Relaxed structures from a DFT study of a free-standing 0.64 nm thick (100) film of Mo2N (I41/amd); 3 atomic layers

They can include metastable forms, forms that only their symmetry keeps from distorting, and reference structures, such as a clean host or a free molecule. Many lattices were held, and may come from another functional.

A film (12 Mo and 6 N atoms), relaxed in PBEsol:
18
Lattice="4.2553 0 0 0 7.925 0 0 0 19.3" pbc="T T F"
N 2.128 2.113 7.425
N 0 7.793 7.425
Mo 2.128 0.028 7.637
Mo 0 1.954 7.637
Mo 2.128 4.133 7.662
Mo 0 5.774 7.662
Mo 0 0.075 9.65
Mo 2.128 1.906 9.65
Mo 0 3.718 9.65
N 2.128 3.969 9.65
N 0 5.937 9.65
Mo 2.128 6.188 9.65
Mo 2.128 4.133 11.638
Mo 0 5.774 11.638
Mo 2.128 0.028 11.663
Mo 0 1.954 11.663
N 2.128 2.113 11.875
N 0 7.793 11.875

A film (12 Mo and 6 N atoms), relaxed in r2SCAN:
18
Lattice="4.2553 0 0 0 7.925 0 0 0 19.3" pbc="T T F"
N 2.128 2.128 7.391
N 0 7.778 7.391
Mo 2.128 0.019 7.623
Mo 0 1.963 7.623
Mo 2.128 4.157 7.63
Mo 0 5.749 7.63
Mo 0 0.094 9.65
Mo 2.128 1.888 9.65
Mo 0 3.7 9.65
N 2.128 3.975 9.65
N 0 5.931 9.65
Mo 2.128 6.206 9.65
Mo 2.128 0.019 11.677
Mo 0 1.963 11.677
Mo 2.128 4.157 11.67
Mo 0 5.749 11.67
N 2.128 2.128 11.909
N 0 7.778 11.909
